Relaxed structures: P4/mmm MnPt(001) on P63/mmc MnSb(10-10)

3 cells of MnPt(001) on 2 of MnSb(10-10), with [110] along [1-210]; the film is strained by +3.2% and −3.9% in the plane and +0.4% along its normal. The learned potential PET-MAD placed the film on the substrate, for up to three pairs of terminations. DFT then relaxed up to 6 Å on each side of the interface, with the rest of the substrate held and the rest of the film rigid, and the same atoms of each slab alone.

The interface (40 Mn, 24 Pt and 16 Sb atoms), relaxed in r2SCAN+rVV10:
80
Lattice="4.1246 0 0 0 11.5264 0 0 0 43.2" pbc="T T F"
Sb 0 1.441 7.608
Sb 0 7.204 7.608
Mn 2.062 0 8.799
Mn 2.062 2.882 8.799
Mn 2.062 5.763 8.799
Mn 2.062 8.645 8.799
Sb 0 4.322 9.989
Sb 0 10.086 9.989
Sb 2.062 1.441 11.18
Sb 2.062 7.204 11.18
Mn 0 0 12.371
Mn 0 2.882 12.371
Mn 0 5.763 12.371
Mn 0 8.645 12.371
Sb 2.062 4.322 13.561
Sb 2.062 10.086 13.561
Sb 0 1.441 14.752
Sb 0 7.204 14.752
Mn 2.061 5.72 15.898
Mn 2.061 8.686 15.899
Mn 2.061 0.039 15.989
Mn 2.06 2.842 15.988
Sb 4.122 4.246 17.108
Sb 4.122 10.159 17.105
Sb 2.053 7.2 18.163
Sb 2.055 1.441 18.477
Mn 4.114 5.811 19.317
Mn 4.114 8.591 19.311
Mn 4.115 2.917 19.781
Mn 4.115 11.485 19.765
Sb 2.051 4.732 20.579
Sb 2.051 9.674 20.567
Mn 4.105 1.421 22.501
Mn 4.107 5.21 22.519
Mn 2.044 7.186 22.479
Mn 4.107 9.159 22.512
Mn 2.039 3.186 22.682
Mn 2.04 11.183 22.69
Pt 4.103 7.186 24.272
Pt 4.104 3.337 24.384
Pt 2.041 5.266 24.364
Pt 2.041 9.103 24.363
Pt 4.104 11.033 24.385
Pt 2.044 1.423 24.485
Mn 4.104 5.286 26.225
Mn 2.042 7.185 26.22
Mn 4.104 9.084 26.225
Mn 4.105 1.422 26.273
Mn 2.042 3.373 26.263
Mn 2.042 10.997 26.262
Pt 2.041 1.421 28.075
Pt 4.104 3.343 28.075
Pt 2.041 5.264 28.075
Pt 4.104 7.185 28.075
Pt 2.041 9.106 28.075
Pt 4.104 11.027 28.075
Mn 4.104 1.421 29.906
Mn 2.041 3.343 29.906
Mn 4.104 5.264 29.906
Mn 2.041 7.185 29.906
Mn 4.104 9.106 29.906
Mn 2.041 11.027 29.906
Pt 2.041 1.421 31.737
Pt 4.104 3.343 31.737
Pt 2.041 5.264 31.737
Pt 4.104 7.185 31.737
Pt 2.041 9.106 31.737
Pt 4.104 11.027 31.737
Mn 4.104 1.421 33.568
Mn 2.041 3.343 33.568
Mn 4.104 5.264 33.568
Mn 2.041 7.185 33.568
Mn 4.104 9.106 33.568
Mn 2.041 11.027 33.568
Pt 2.041 1.421 35.398
Pt 4.104 3.343 35.398
Pt 2.041 5.264 35.398
Pt 4.104 7.185 35.398
Pt 2.041 9.106 35.398
Pt 4.104 11.027 35.398

The strained slab of P4/mmm MnPt(001) alone (24 Mn and 24 Pt atoms), relaxed in r2SCAN+rVV10:
48
Lattice="4.1246 0 0 0 11.5264 0 0 0 25.92" pbc="T T F"
Mn 3.061 1.415 6.552
Mn 0.999 3.337 6.552
Mn 3.061 5.258 6.552
Mn 0.999 7.179 6.552
Mn 3.061 9.1 6.552
Mn 0.999 11.021 6.552
Pt 0.999 1.415 8.349
Pt 3.061 3.337 8.349
Pt 0.999 5.258 8.349
Pt 3.061 7.179 8.349
Pt 0.999 9.1 8.349
Pt 3.061 11.021 8.349
Mn 3.061 1.416 10.216
Mn 0.999 3.337 10.216
Mn 3.061 5.258 10.216
Mn 0.999 7.179 10.216
Mn 3.061 9.1 10.216
Mn 0.999 11.021 10.216
Pt 0.999 1.416 12.045
Pt 3.061 3.337 12.045
Pt 0.999 5.258 12.045
Pt 3.061 7.179 12.045
Pt 0.999 9.1 12.045
Pt 3.061 11.021 12.045
Mn 3.061 1.416 13.875
Mn 0.999 3.337 13.875
Mn 3.061 5.258 13.875
Mn 0.999 7.179 13.875
Mn 3.061 9.1 13.875
Mn 0.999 11.021 13.875
Pt 0.999 1.416 15.706
Pt 3.061 3.337 15.706
Pt 0.999 5.258 15.706
Pt 3.061 7.179 15.706
Pt 0.999 9.1 15.706
Pt 3.061 11.021 15.706
Mn 3.061 1.416 17.537
Mn 0.999 3.337 17.537
Mn 3.061 5.258 17.537
Mn 0.999 7.179 17.537
Mn 3.061 9.1 17.537
Mn 0.999 11.021 17.537
Pt 0.999 1.416 19.367
Pt 3.061 3.337 19.367
Pt 0.999 5.258 19.367
Pt 3.061 7.179 19.367
Pt 0.999 9.1 19.367
Pt 3.061 11.021 19.367

The interface (40 Mn, 24 Pt and 16 Sb atoms), relaxed in r2SCAN+rVV10:
80
Lattice="4.1246 0 0 0 11.5264 0 0 0 43.2" pbc="T T F"
Sb 0 1.441 7.573
Sb 0 7.204 7.573
Mn 2.062 0 8.764
Mn 2.062 2.882 8.764
Mn 2.062 5.763 8.764
Mn 2.062 8.645 8.764
Sb 0 4.322 9.954
Sb 0 10.086 9.954
Sb 2.062 1.441 11.145
Sb 2.062 7.204 11.145
Mn 0 0 12.336
Mn 0 2.882 12.336
Mn 0 5.763 12.336
Mn 0 8.645 12.336
Sb 2.062 4.322 13.527
Sb 2.062 10.086 13.527
Sb 0 1.441 14.717
Sb 0 7.204 14.717
Mn 2.059 0.009 15.902
Mn 2.059 2.873 15.902
Mn 2.057 5.746 15.871
Mn 2.058 8.661 15.87
Sb 4.114 4.306 17.095
Sb 4.115 10.104 17.092
Sb 2.065 7.204 18.225
Sb 2.019 1.442 18.3
Mn 0.001 5.885 19.526
Mn 0.007 8.534 19.509
Mn 4.069 0.095 19.655
Mn 4.061 2.791 19.653
Sb 2.027 4.414 20.089
Sb 2.038 9.997 20.085
Pt 3.278 1.421 22.029
Pt 1.225 7.183 21.963
Pt 3.344 9.064 22.143
Pt 1.168 3.249 22.208
Pt 3.345 5.301 22.152
Pt 1.166 11.117 22.214
Mn 3.259 3.319 23.913
Mn 1.247 5.291 23.88
Mn 3.286 7.185 23.9
Mn 1.245 9.075 23.879
Mn 3.257 11.046 23.913
Mn 1.208 1.422 23.978
Pt 3.29 1.42 25.785
Pt 1.23 3.358 25.766
Pt 3.299 5.269 25.754
Pt 1.235 7.184 25.762
Pt 3.299 9.099 25.754
Pt 1.229 11.009 25.765
Mn 1.23 1.421 27.589
Mn 3.293 3.342 27.589
Mn 1.23 5.263 27.589
Mn 3.293 7.184 27.589
Mn 1.23 9.105 27.589
Mn 3.293 11.026 27.589
Pt 3.293 1.421 29.42
Pt 1.23 3.342 29.42
Pt 3.293 5.263 29.42
Pt 1.23 7.184 29.42
Pt 3.293 9.105 29.42
Pt 1.23 11.026 29.42
Mn 1.23 1.421 31.251
Mn 3.293 3.342 31.251
Mn 1.23 5.263 31.251
Mn 3.293 7.184 31.251
Mn 1.23 9.105 31.251
Mn 3.293 11.026 31.251
Pt 3.293 1.421 33.081
Pt 1.23 3.342 33.081
Pt 3.293 5.263 33.081
Pt 1.23 7.184 33.081
Pt 3.293 9.105 33.081
Pt 1.23 11.026 33.081
Mn 1.23 1.421 34.912
Mn 3.293 3.342 34.912
Mn 1.23 5.263 34.912
Mn 3.293 7.184 34.912
Mn 1.23 9.105 34.912
Mn 3.293 11.026 34.912

The strained slab of P4/mmm MnPt(001) alone (24 Mn and 24 Pt atoms), relaxed in r2SCAN+rVV10:
48
Lattice="4.1246 0 0 0 11.5264 0 0 0 25.92" pbc="T T F"
Pt 3.076 1.425 6.615
Pt 1.014 3.346 6.615
Pt 3.076 5.268 6.615
Pt 1.014 7.189 6.615
Pt 3.076 9.11 6.615
Pt 1.014 11.031 6.615
Mn 1.014 1.425 8.323
Mn 3.076 3.346 8.323
Mn 1.014 5.267 8.323
Mn 3.076 7.189 8.323
Mn 1.014 9.11 8.323
Mn 3.076 11.031 8.323
Pt 3.076 1.425 10.221
Pt 1.014 3.346 10.221
Pt 3.076 5.267 10.221
Pt 1.014 7.188 10.221
Pt 3.076 9.109 10.221
Pt 1.014 11.03 10.221
Mn 1.014 1.425 12.045
Mn 3.076 3.346 12.045
Mn 1.014 5.267 12.045
Mn 3.076 7.188 12.045
Mn 1.014 9.109 12.045
Mn 3.076 11.03 12.045
Pt 3.076 1.425 13.875
Pt 1.014 3.346 13.875
Pt 3.076 5.267 13.875
Pt 1.014 7.188 13.875
Pt 3.076 9.109 13.875
Pt 1.014 11.03 13.875
Mn 1.014 1.425 15.706
Mn 3.076 3.346 15.706
Mn 1.014 5.267 15.706
Mn 3.076 7.188 15.706
Mn 1.014 9.109 15.706
Mn 3.076 11.03 15.706
Pt 3.076 1.425 17.537
Pt 1.014 3.346 17.537
Pt 3.076 5.267 17.537
Pt 1.014 7.188 17.537
Pt 3.076 9.109 17.537
Pt 1.014 11.03 17.537
Mn 1.014 1.425 19.367
Mn 3.076 3.346 19.367
Mn 1.014 5.267 19.367
Mn 3.076 7.188 19.367
Mn 1.014 9.109 19.367
Mn 3.076 11.03 19.367
